Relaxed structures: Fm-3m Pt(100) on I-4 Ni3P(110)

10 cells of Pt(100) on 3 of Ni3P(110), with [021] along [1-13]; the film is strained by +4.1% and +0.5% in the plane and −3.7% along its normal. The learned potential PET-MAD placed the film on the substrate, for up to three pairs of terminations. DFT then relaxed up to 6 Å on each side of the interface, with the rest of the substrate held and the rest of the film rigid, and the same atoms of each slab alone.

The interface (Ni72P24Pt60), relaxed in r2SCAN+rVV10:
156
Lattice="6.4754 6.2539 0 -6.4754 6.2539 0 0 0 35.84" pbc="T T F"
Ni -5.281 5.364 6.821
Ni -0.964 5.364 6.821
Ni 3.353 5.364 6.821
Ni 0.021 2.955 6.865
Ni -2.138 9.209 6.865
Ni 2.179 9.209 6.865
P -3.13 4.735 6.993
P 1.187 4.735 6.993
P -0.972 10.989 6.993
Ni -3.214 6.916 7.102
Ni 1.103 6.916 7.102
Ni 5.42 6.916 7.102
P 1.118 1.2 7.415
P -1.04 7.455 7.415
P 3.276 7.455 7.415
Ni -2.061 3.033 7.896
Ni 2.256 3.033 7.896
Ni 0.097 9.287 7.896
Ni -4.333 4.324 8.948
Ni -0.016 4.324 8.948
Ni 4.301 4.324 8.948
Ni -2.15 5.585 8.889
Ni 2.167 5.586 8.889
Ni 0.008 11.839 8.889
Ni -0.011 1.933 9.252
Ni -2.169 8.187 9.252
Ni 2.148 8.187 9.252
Ni -4.331 6.961 9.38
Ni -0.014 6.961 9.38
Ni 4.303 6.961 9.38
Ni -2.116 3.341 10.281
Ni 2.201 3.341 10.281
Ni 0.042 9.594 10.281
P -3.323 5.221 10.613
P 0.994 5.221 10.613
P 5.311 5.221 10.613
P 1.157 1.642 11.143
P -1.001 7.896 11.143
P 3.316 7.896 11.143
Ni -5.475 5.622 11.19
Ni -1.158 5.622 11.19
Ni 3.159 5.622 11.19
Ni -0.021 3.453 11.509
Ni -2.18 9.707 11.509
Ni 2.137 9.707 11.509
Ni -0.979 1.045 11.568
Ni -3.137 7.299 11.568
Ni 1.18 7.299 11.568
Ni -2.186 2.829 12.879
Ni 2.152 2.821 12.874
Ni -3.159 5.227 12.899
Ni 1.156 5.23 12.889
Ni -0.005 9.077 12.885
Ni -0.967 11.47 12.865
Ni -5.471 6.917 13.247
P -1.011 4.638 13.289
P 3.314 4.636 13.251
Ni -1.161 6.912 13.265
Ni 3.11 6.934 13.257
P 1.155 10.89 13.304
P -3.301 7.31 13.836
P 5.306 7.327 13.804
P 0.983 7.332 13.857
Ni 0.045 2.944 14.118
Ni -2.114 9.193 14.135
Ni 2.187 9.201 14.199
Ni 4.306 5.598 14.989
Ni 2.138 4.315 15.11
Ni -4.369 5.585 15.087
Ni 0.007 5.57 15.081
Ni -2.196 4.341 15.158
Ni -0.053 10.579 15.171
Ni -4.337 8.217 15.477
Ni 4.235 8.207 15.464
Ni -0.022 0.739 15.558
Ni -2.166 6.929 15.64
Ni -0.063 8.217 15.56
Ni 2.103 6.881 15.654
Ni 0.108 3.289 16.467
Ni -2.121 9.576 16.477
Ni 2.167 9.502 16.582
P -1.039 5.144 16.945
P 3.179 5.201 16.867
P 0.998 11.29 17.004
Ni -3.28 5.521 17.336
Ni 5.33 5.686 17.266
P 1.11 7.851 17.421
P -0.9 1.62 17.505
Ni -2.127 3.395 17.523
Ni -5.202 7.128 17.523
P -3.139 7.836 17.485
Ni 2.182 3.398 17.576
Ni 3.386 7.303 17.612
Ni 1.086 5.639 17.707
Ni -1.065 7.161 17.772
Ni -0.168 9.643 17.832
Pt 1.783 10.391 19.282
Pt -1.155 5.088 19.363
Pt -2.297 9.027 19.354
Pt 0.056 1.486 19.62
Pt -3.629 6.624 19.572
Pt 0.478 7.763 19.623
Pt -2.483 2.514 19.739
Pt -1.077 11.409 19.684
Pt 1.34 3.958 19.755
Pt 2.791 6.269 19.763
Pt -1.704 7.066 21.443
Pt -3.025 4.598 21.459
Pt -5.563 5.773 21.462
Pt -4.352 8.302 21.512
Pt -0.407 9.533 21.47
Pt -0.522 3.328 21.573
Pt 3.461 4.43 21.555
Pt 0.771 5.839 21.573
Pt 4.736 6.978 21.614
Pt 2.143 8.362 21.607
Pt 0.202 1.387 23.418
Pt -2.398 2.67 23.434
Pt 1.473 3.908 23.417
Pt -1.137 5.193 23.429
Pt -3.681 6.433 23.393
Pt 2.776 6.394 23.436
Pt 0.185 7.696 23.424
Pt -2.38 8.884 23.427
Pt 1.499 10.21 23.436
Pt -1.084 11.369 23.42
Pt -0.456 3.285 25.291
Pt -3.046 4.536 25.291
Pt 3.429 4.536 25.291
Pt -5.637 5.787 25.291
Pt 0.839 5.787 25.291
Pt -1.751 7.038 25.291
Pt 4.724 7.038 25.291
Pt -4.342 8.289 25.291
Pt 2.134 8.289 25.291
Pt -0.456 9.539 25.291
Pt 0.192 1.41 27.179
Pt -2.398 2.66 27.179
Pt 1.487 3.911 27.179
Pt -1.103 5.162 27.179
Pt -3.693 6.413 27.179
Pt 2.782 6.413 27.179
Pt 0.192 7.664 27.179
Pt -2.398 8.914 27.179
Pt 1.487 10.165 27.179
Pt -1.103 11.416 27.179
Pt -0.455 3.287 29.021
Pt -3.045 4.538 29.021
Pt 3.43 4.538 29.021
Pt -5.636 5.789 29.021
Pt 0.84 5.789 29.021
Pt -1.75 7.04 29.021
Pt 4.725 7.04 29.021
Pt -4.34 8.29 29.021
Pt 2.135 8.29 29.021
Pt -0.455 9.541 29.021

The strained slab of Fm-3m Pt(100) alone (Pt60), relaxed in r2SCAN+rVV10:
60
Lattice="6.4754 6.2539 0 -6.4754 6.2539 0 0 0 22.4" pbc="T T F"
Pt 0.179 1.4 6.563
Pt -2.413 2.651 6.563
Pt 1.474 3.901 6.563
Pt -1.118 5.152 6.563
Pt -3.705 6.403 6.563
Pt 2.768 6.403 6.563
Pt 0.178 7.653 6.563
Pt -2.411 8.904 6.563
Pt 1.474 10.155 6.563
Pt -1.116 11.406 6.563
Pt -0.47 3.275 8.403
Pt -3.06 4.526 8.404
Pt 3.416 4.526 8.403
Pt -5.65 5.777 8.403
Pt 0.825 5.777 8.403
Pt -1.765 7.028 8.404
Pt 4.711 7.028 8.402
Pt -4.355 8.279 8.403
Pt 2.12 8.278 8.403
Pt -0.47 9.529 8.403
Pt 0.177 1.399 10.272
Pt -2.413 2.649 10.272
Pt 1.472 3.9 10.272
Pt -1.119 5.151 10.273
Pt -3.709 6.402 10.272
Pt 2.767 6.402 10.272
Pt 0.177 7.653 10.272
Pt -2.413 8.904 10.272
Pt 1.472 10.154 10.272
Pt -1.118 11.405 10.272
Pt -0.471 3.275 12.144
Pt -3.061 4.526 12.144
Pt 3.414 4.526 12.144
Pt -5.651 5.777 12.144
Pt 0.824 5.777 12.144
Pt -1.766 7.027 12.144
Pt 4.709 7.027 12.144
Pt -4.356 8.278 12.144
Pt 2.119 8.278 12.144
Pt -0.471 9.529 12.144
Pt 0.178 1.399 14.032
Pt -2.413 2.65 14.032
Pt 1.473 3.901 14.032
Pt -1.117 5.152 14.032
Pt -3.708 6.402 14.032
Pt 2.768 6.402 14.032
Pt 0.178 7.653 14.032
Pt -2.412 8.904 14.032
Pt 1.473 10.155 14.032
Pt -1.117 11.405 14.032
Pt -0.47 3.277 15.874
Pt -3.06 4.528 15.874
Pt 3.415 4.528 15.874
Pt -5.65 5.778 15.874
Pt 0.825 5.778 15.874
Pt -1.765 7.029 15.874
Pt 4.71 7.029 15.874
Pt -4.355 8.28 15.874
Pt 2.12 8.28 15.874
Pt -0.47 9.531 15.874
